Relaxed structures: Pm-3m MgAu(100) on Pnna GeAsSe(001)

10 cells of MgAu(100) on 2 of GeAsSe(001), with [03-1] along [100]; the film is strained by −1.0% and −1.0% in the plane and +1.7% along its normal. The learned potential PET-MAD placed the film on the substrate, for up to three pairs of terminations. DFT then relaxed up to 6 Å on each side of the interface, with the rest of the substrate held and the rest of the film rigid, and the same atoms of each slab alone.

The interface (32 As, 40 Au, 32 Ge, 40 Mg and 32 Se atoms), relaxed in r2SCAN+rVV10:
176
Lattice="10.1823 0 0 0 10.1889 0 0 0 48" pbc="T T F"
Se 4.739 1.583 6.623
Se 9.83 1.583 6.623
Se 2.9 8.609 6.621
Se 7.992 8.609 6.621
As 2.148 4.232 6.899
As 7.239 4.232 6.899
As 0.402 5.965 6.898
As 5.493 5.965 6.898
Ge 3.823 0 8.105
Ge 8.914 0 8.105
Ge 1.03 2.556 8.297
Ge 6.122 2.556 8.297
Ge 1.521 7.64 8.299
Ge 6.612 7.64 8.299
Ge 3.821 5.096 8.502
Ge 8.912 5.096 8.502
As 2.145 0.879 9.698
As 7.237 0.879 9.698
As 0.406 9.315 9.703
As 5.497 9.315 9.703
Se 4.718 3.491 9.977
Se 9.809 3.491 9.977
Se 2.925 6.698 9.977
Se 8.016 6.698 9.977
Se 2.181 3.502 12.6
Se 7.272 3.502 12.6
Se 0.365 6.687 12.6
Se 5.456 6.687 12.6
As 4.691 0.873 12.835
As 9.783 0.873 12.835
As 2.945 9.316 12.835
As 8.037 9.316 12.835
Ge 1.273 5.094 14.086
Ge 6.364 5.094 14.086
Ge 3.595 2.547 14.262
Ge 8.687 2.547 14.262
Ge 4.041 7.642 14.262
Ge 9.133 7.642 14.262
Ge 1.273 0 14.437
Ge 6.364 0 14.437
As 4.691 4.222 15.688
As 9.783 4.222 15.688
As 2.945 5.967 15.688
As 8.037 5.967 15.688
Se 2.181 1.592 15.923
Se 7.272 1.592 15.923
Se 0.365 8.597 15.923
Se 5.456 8.597 15.923
Se 4.726 1.592 18.522
Se 9.818 1.592 18.522
Se 2.91 8.597 18.522
Se 8.002 8.597 18.522
As 2.146 4.222 18.757
As 7.237 4.222 18.757
As 0.4 5.967 18.757
As 5.491 5.967 18.757
Ge 3.818 0 20.008
Ge 8.909 0 20.008
Ge 1.05 2.547 20.183
Ge 6.141 2.547 20.183
Ge 1.496 7.642 20.183
Ge 6.587 7.642 20.183
Ge 3.818 5.094 20.359
Ge 8.909 5.094 20.359
As 2.146 0.873 21.61
As 7.237 0.873 21.61
As 0.4 9.316 21.61
As 5.491 9.316 21.61
Se 4.726 3.502 21.845
Se 9.818 3.502 21.845
Se 2.91 6.687 21.845
Se 8.002 6.687 21.845
Se 5.436 6.669 24.233
As 2.954 9.206 24.39
As 4.66 0.869 24.491
Se 7.605 3.672 24.464
Se 2.263 3.615 24.64
As 9.758 0.691 24.683
As 8.044 9.106 24.714
Se 0.428 6.686 25.006
Ge 6.834 5.516 25.782
Ge 4.014 7.589 25.853
Ge 6.339 0.003 26.056
Ge 1.505 0.113 26.068
Ge 3.146 1.959 26.12
Ge 8.907 2.543 26.101
Ge 8.622 7.218 26.245
Ge 1.381 4.97 26.355
As 5.274 4.409 27.342
Se 7.229 1.615 27.632
As 3.359 5.957 27.555
Se 5.117 8.894 27.624
As 9.937 3.93 27.845
Se 1.288 8.993 28.061
Se 3.34 2.108 28.632
As 8.43 7.217 28.657
Mg 7.194 5.089 29.643
Mg 6.356 8.178 29.917
Mg 9.495 9.211 29.915
Mg 1.177 3.039 29.966
Mg 4.302 4.154 30.023
Mg 0.135 6.089 30.038
Mg 3.187 7.176 29.998
Mg 2.297 0.062 30.054
Mg 5.33 1.077 30.092
Mg 8.36 2.013 30.084
Au 2.182 5.08 31.529
Au 5.349 6.194 31.534
Au 0.205 1.016 31.589
Au 6.351 3.173 31.561
Au 9.225 4.134 31.637
Au 4.311 9.161 31.58
Au 7.363 10.12 31.57
Au 1.207 8.118 31.674
Au 3.249 2.078 31.815
Au 8.309 7.104 31.807
Mg 5.331 1.039 33.298
Mg 8.327 2.028 33.322
Mg 1.16 3.086 33.298
Mg 4.274 4.139 33.298
Mg 0.199 6.104 33.344
Mg 3.266 7.115 33.296
Mg 9.366 9.178 33.322
Mg 2.241 10.176 33.314
Mg 7.286 5.11 33.373
Mg 6.29 8.169 33.353
Au 7.322 0.008 34.977
Au 0.199 1.026 34.951
Au 3.251 2.056 34.963
Au 6.293 3.059 34.971
Au 9.352 4.076 34.987
Au 2.225 5.097 34.967
Au 5.269 6.123 34.985
Au 8.342 7.15 35.013
Au 1.225 8.158 34.969
Au 4.262 9.185 34.956
Mg 2.228 0.009 36.639
Mg 5.282 1.028 36.639
Mg 8.337 2.047 36.639
Mg 1.209 3.066 36.639
Mg 4.264 4.085 36.639
Mg 7.319 5.104 36.639
Mg 0.191 6.122 36.639
Mg 3.246 7.141 36.639
Mg 6.301 8.16 36.639
Mg 9.355 9.179 36.639
Au 7.318 0.011 38.276
Au 0.191 1.03 38.276
Au 3.245 2.048 38.276
Au 6.3 3.067 38.276
Au 9.355 4.086 38.276
Au 2.227 5.105 38.276
Au 5.282 6.124 38.276
Au 8.336 7.143 38.276
Au 1.209 8.162 38.276
Au 4.264 9.181 38.276
Mg 2.223 0.008 39.998
Mg 5.278 1.027 39.998
Mg 8.333 2.046 39.998
Mg 1.205 3.065 39.998
Mg 4.26 4.083 39.998
Mg 7.314 5.102 39.998
Mg 0.187 6.121 39.998
Mg 3.242 7.14 39.998
Mg 6.296 8.159 39.998
Mg 9.351 9.178 39.998
Au 7.313 0.008 41.494
Au 0.185 1.027 41.494
Au 3.24 2.046 41.494
Au 6.295 3.064 41.494
Au 9.35 4.083 41.494
Au 2.222 5.102 41.494
Au 5.277 6.121 41.494
Au 8.331 7.14 41.494
Au 1.204 8.159 41.494
Au 4.258 9.178 41.494

The strained slab of Pm-3m MgAu(100) alone (40 Au and 40 Mg atoms), relaxed in r2SCAN+rVV10:
80
Lattice="10.1823 0 0 0 10.1889 0 0 0 25.6" pbc="T T F"
Mg 2.283 0.014 7.041
Mg 5.338 1.033 7.041
Mg 8.392 2.051 7.041
Mg 1.264 3.07 7.041
Mg 4.319 4.089 7.041
Mg 7.374 5.108 7.041
Mg 0.246 6.127 7.041
Mg 3.301 7.146 7.041
Mg 6.356 8.165 7.041
Mg 9.41 9.184 7.041
Au 7.374 0.014 8.557
Au 0.246 1.033 8.557
Au 3.301 2.051 8.557
Au 6.356 3.07 8.557
Au 9.41 4.089 8.557
Au 2.283 5.108 8.557
Au 5.338 6.127 8.557
Au 8.392 7.146 8.557
Au 1.264 8.165 8.557
Au 4.319 9.184 8.557
Mg 2.283 0.014 10.309
Mg 5.338 1.033 10.309
Mg 8.393 2.051 10.309
Mg 1.265 3.07 10.309
Mg 4.32 4.089 10.309
Mg 7.374 5.108 10.309
Mg 0.247 6.127 10.309
Mg 3.301 7.146 10.309
Mg 6.356 8.165 10.309
Mg 9.411 9.184 10.309
Au 7.375 0.013 11.982
Au 0.247 1.032 11.982
Au 3.302 2.051 11.982
Au 6.356 3.07 11.982
Au 9.411 4.089 11.982
Au 2.284 5.108 11.982
Au 5.338 6.127 11.982
Au 8.393 7.146 11.982
Au 1.265 8.165 11.982
Au 4.32 9.183 11.982
Mg 2.284 0.013 13.627
Mg 5.339 1.032 13.627
Mg 8.393 2.051 13.627
Mg 1.266 3.07 13.627
Mg 4.32 4.089 13.627
Mg 7.375 5.108 13.627
Mg 0.247 6.127 13.627
Mg 3.302 7.145 13.627
Mg 6.357 8.164 13.627
Mg 9.412 9.183 13.627
Au 7.375 0.015 15.264
Au 0.247 1.034 15.264
Au 3.302 2.052 15.264
Au 6.356 3.071 15.264
Au 9.411 4.09 15.264
Au 2.283 5.109 15.264
Au 5.338 6.128 15.264
Au 8.393 7.147 15.264
Au 1.265 8.166 15.264
Au 4.32 9.185 15.264
Mg 2.28 0.012 16.986
Mg 5.334 1.031 16.986
Mg 8.389 2.05 16.986
Mg 1.261 3.069 16.986
Mg 4.316 4.088 16.986
Mg 7.371 5.106 16.986
Mg 0.243 6.125 16.986
Mg 3.298 7.144 16.986
Mg 6.353 8.163 16.986
Mg 9.407 9.182 16.986
Au 7.369 0.012 18.482
Au 0.242 1.031 18.482
Au 3.297 2.05 18.482
Au 6.351 3.068 18.482
Au 9.406 4.087 18.482
Au 2.278 5.106 18.482
Au 5.333 6.125 18.482
Au 8.388 7.144 18.482
Au 1.26 8.163 18.482
Au 4.315 9.182 18.482

The interface (32 As, 40 Au, 32 Ge, 40 Mg and 32 Se atoms), relaxed in r2SCAN+rVV10:
176
Lattice="10.1823 0 0 0 10.1889 0 0 0 48" pbc="T T F"
Se 4.739 1.583 6.568
Se 9.83 1.583 6.568
Se 2.9 8.609 6.565
Se 7.992 8.609 6.565
As 2.148 4.232 6.843
As 7.239 4.232 6.843
As 0.402 5.965 6.842
As 5.493 5.965 6.842
Ge 3.823 0 8.05
Ge 8.914 0 8.05
Ge 1.03 2.556 8.242
Ge 6.122 2.556 8.242
Ge 1.521 7.64 8.243
Ge 6.612 7.64 8.243
Ge 3.821 5.096 8.446
Ge 8.912 5.096 8.446
As 2.145 0.879 9.642
As 7.237 0.879 9.642
As 0.406 9.315 9.648
As 5.497 9.315 9.648
Se 4.718 3.491 9.921
Se 9.809 3.491 9.921
Se 2.925 6.698 9.921
Se 8.016 6.698 9.921
Se 2.181 3.502 12.544
Se 7.272 3.502 12.544
Se 0.365 6.687 12.544
Se 5.456 6.687 12.544
As 4.691 0.873 12.779
As 9.783 0.873 12.779
As 2.945 9.316 12.779
As 8.037 9.316 12.779
Ge 1.273 5.094 14.03
Ge 6.364 5.094 14.03
Ge 3.595 2.547 14.206
Ge 8.687 2.547 14.206
Ge 4.041 7.642 14.206
Ge 9.133 7.642 14.206
Ge 1.273 0 14.381
Ge 6.364 0 14.381
As 4.691 4.222 15.632
As 9.783 4.222 15.632
As 2.945 5.967 15.632
As 8.037 5.967 15.632
Se 2.181 1.592 15.867
Se 7.272 1.592 15.867
Se 0.365 8.597 15.867
Se 5.456 8.597 15.867
Se 4.726 1.592 18.466
Se 9.818 1.592 18.466
Se 2.91 8.597 18.466
Se 8.002 8.597 18.466
As 2.146 4.222 18.701
As 7.237 4.222 18.701
As 0.4 5.967 18.701
As 5.491 5.967 18.701
Ge 3.818 0 19.952
Ge 8.909 0 19.952
Ge 1.05 2.547 20.127
Ge 6.141 2.547 20.127
Ge 1.496 7.642 20.127
Ge 6.587 7.642 20.127
Ge 3.818 5.094 20.303
Ge 8.909 5.094 20.303
As 2.146 0.873 21.554
As 7.237 0.873 21.554
As 0.4 9.316 21.554
As 5.491 9.316 21.554
Se 4.726 3.502 21.789
Se 9.818 3.502 21.789
Se 2.91 6.687 21.789
Se 8.002 6.687 21.789
Se 7.284 3.537 24.374
Se 2.2 3.618 24.382
Se 5.489 6.696 24.389
Se 0.385 6.792 24.389
As 9.813 0.907 24.494
As 8.044 9.397 24.495
As 4.668 0.958 24.605
As 2.987 9.348 24.618
Ge 6.349 5.083 25.9
Ge 1.334 5.232 25.886
Ge 3.574 2.621 26.043
Ge 8.804 2.617 25.971
Ge 4.106 7.698 26.041
Ge 9.065 7.713 25.995
Ge 1.236 0.015 26.143
Ge 6.425 0.114 26.122
As 9.862 4.324 27.492
As 8.05 5.976 27.469
As 2.997 6.09 27.54
Se 2.005 1.705 27.647
As 4.648 4.247 27.551
Se 7.456 1.61 27.696
Se 5.648 8.637 27.651
Se 0.224 8.724 27.745
Au 9.66 1.783 30.023
Au 6.489 2.985 30.047
Au 0.686 4.892 29.958
Au 7.389 5.926 30.012
Au 1.745 7.898 30.013
Au 8.461 9.072 30.012
Au 2.681 0.716 30.106
Au 3.519 3.811 30.085
Au 4.572 6.912 30.066
Au 5.532 10.128 30.091
Mg 9.657 6.951 31.387
Mg 8.652 3.911 31.462
Mg 0.502 9.946 31.517
Mg 7.599 0.887 31.61
Mg 1.492 2.822 31.583
Mg 6.584 7.997 31.622
Mg 4.583 1.868 31.71
Mg 5.55 4.913 31.701
Mg 2.54 5.905 31.666
Mg 3.575 8.952 31.698
Au 7.69 5.945 33.236
Au 2.486 0.847 33.315
Au 9.639 1.865 33.306
Au 0.445 4.908 33.252
Au 1.437 7.953 33.304
Au 8.683 8.975 33.292
Au 6.662 2.874 33.352
Au 3.531 3.895 33.352
Au 4.56 6.955 33.375
Au 5.609 9.977 33.367
Mg 7.638 0.82 34.983
Mg 4.565 1.854 34.974
Mg 1.492 2.884 34.97
Mg 8.648 3.906 34.978
Mg 5.605 4.913 34.972
Mg 2.502 5.933 34.976
Mg 9.652 6.942 34.977
Mg 6.631 7.951 34.975
Mg 3.518 8.991 34.977
Mg 0.485 10.011 34.975
Au 2.528 0.835 36.65
Au 9.655 1.854 36.65
Au 6.601 2.873 36.65
Au 3.546 3.892 36.65
Au 0.491 4.911 36.65
Au 7.619 5.93 36.65
Au 4.564 6.949 36.65
Au 1.51 7.968 36.65
Au 8.637 8.986 36.65
Au 5.582 10.005 36.65
Mg 7.617 0.834 38.281
Mg 4.563 1.853 38.281
Mg 1.508 2.872 38.281
Mg 8.636 3.891 38.281
Mg 5.581 4.91 38.281
Mg 2.526 5.928 38.281
Mg 9.654 6.947 38.281
Mg 6.599 7.966 38.281
Mg 3.545 8.985 38.281
Mg 0.49 10.004 38.281
Au 2.526 0.834 39.993
Au 9.653 1.853 39.993
Au 6.598 2.872 39.993
Au 3.544 3.891 39.993
Au 0.489 4.91 39.993
Au 7.617 5.928 39.993
Au 4.562 6.947 39.993
Au 1.507 7.966 39.993
Au 8.635 8.985 39.993
Au 5.58 10.004 39.993
Mg 7.614 0.833 41.501
Mg 4.559 1.852 41.501
Mg 1.504 2.871 41.501
Mg 8.632 3.89 41.501
Mg 5.577 4.909 41.501
Mg 2.523 5.927 41.501
Mg 9.65 6.946 41.501
Mg 6.596 7.965 41.501
Mg 3.541 8.984 41.501
Mg 0.486 10.003 41.501

The strained slab of Pm-3m MgAu(100) alone (40 Au and 40 Mg atoms), relaxed in r2SCAN+rVV10:
80
Lattice="10.1823 0 0 0 10.1889 0 0 0 25.6" pbc="T T F"
Au 2.587 0.826 7.094
Au 9.652 1.883 7.089
Au 6.546 2.905 7.089
Au 3.547 3.86 7.092
Au 0.561 4.857 7.08
Au 7.529 6.001 7.083
Au 4.583 7.009 7.096
Au 1.634 8.003 7.081
Au 8.567 9.057 7.083
Au 5.584 10.046 7.099
Mg 9.677 6.971 8.495
Mg 7.617 0.887 8.619
Mg 1.52 2.859 8.623
Mg 8.627 3.941 8.557
Mg 5.564 4.937 8.619
Mg 2.546 5.939 8.598
Mg 6.601 8.01 8.646
Mg 0.495 10.014 8.563
Mg 4.571 1.873 8.654
Mg 3.574 9.016 8.662
Au 2.52 0.852 10.346
Au 9.659 1.881 10.323
Au 6.618 2.911 10.34
Au 3.547 3.921 10.344
Au 0.485 4.946 10.309
Au 7.647 5.954 10.317
Au 4.564 6.964 10.345
Au 1.494 7.983 10.319
Au 8.664 8.998 10.319
Au 5.597 10.035 10.358
Mg 7.635 0.857 11.985
Mg 4.57 1.882 11.992
Mg 1.508 2.904 11.983
Mg 8.65 3.918 11.982
Mg 5.597 4.939 11.988
Mg 2.524 5.955 11.985
Mg 9.661 6.97 11.983
Mg 6.615 7.987 11.985
Mg 3.546 9.005 11.99
Mg 0.494 10.029 11.984
Au 2.535 0.859 13.642
Au 9.663 1.878 13.642
Au 6.608 2.897 13.642
Au 3.553 3.916 13.642
Au 0.499 4.935 13.642
Au 7.626 5.954 13.642
Au 4.571 6.973 13.642
Au 1.517 7.992 13.642
Au 8.644 9.01 13.642
Au 5.59 10.029 13.642
Mg 7.625 0.858 15.273
Mg 4.57 1.877 15.273
Mg 1.515 2.896 15.273
Mg 8.643 3.914 15.273
Mg 5.588 4.933 15.273
Mg 2.533 5.952 15.273
Mg 9.661 6.971 15.273
Mg 6.606 7.99 15.273
Mg 3.552 9.009 15.273
Mg 0.497 10.028 15.273
Au 2.533 0.858 16.985
Au 9.66 1.877 16.985
Au 6.606 2.896 16.985
Au 3.551 3.914 16.985
Au 0.496 4.933 16.985
Au 7.624 5.952 16.985
Au 4.569 6.971 16.985
Au 1.514 7.99 16.985
Au 8.642 9.009 16.985
Au 5.587 10.028 16.985
Mg 7.621 0.857 18.494
Mg 4.566 1.876 18.494
Mg 1.512 2.895 18.494
Mg 8.639 3.913 18.494
Mg 5.584 4.932 18.494
Mg 2.53 5.951 18.494
Mg 9.657 6.97 18.494
Mg 6.603 7.989 18.494
Mg 3.548 9.008 18.494
Mg 0.493 10.027 18.494
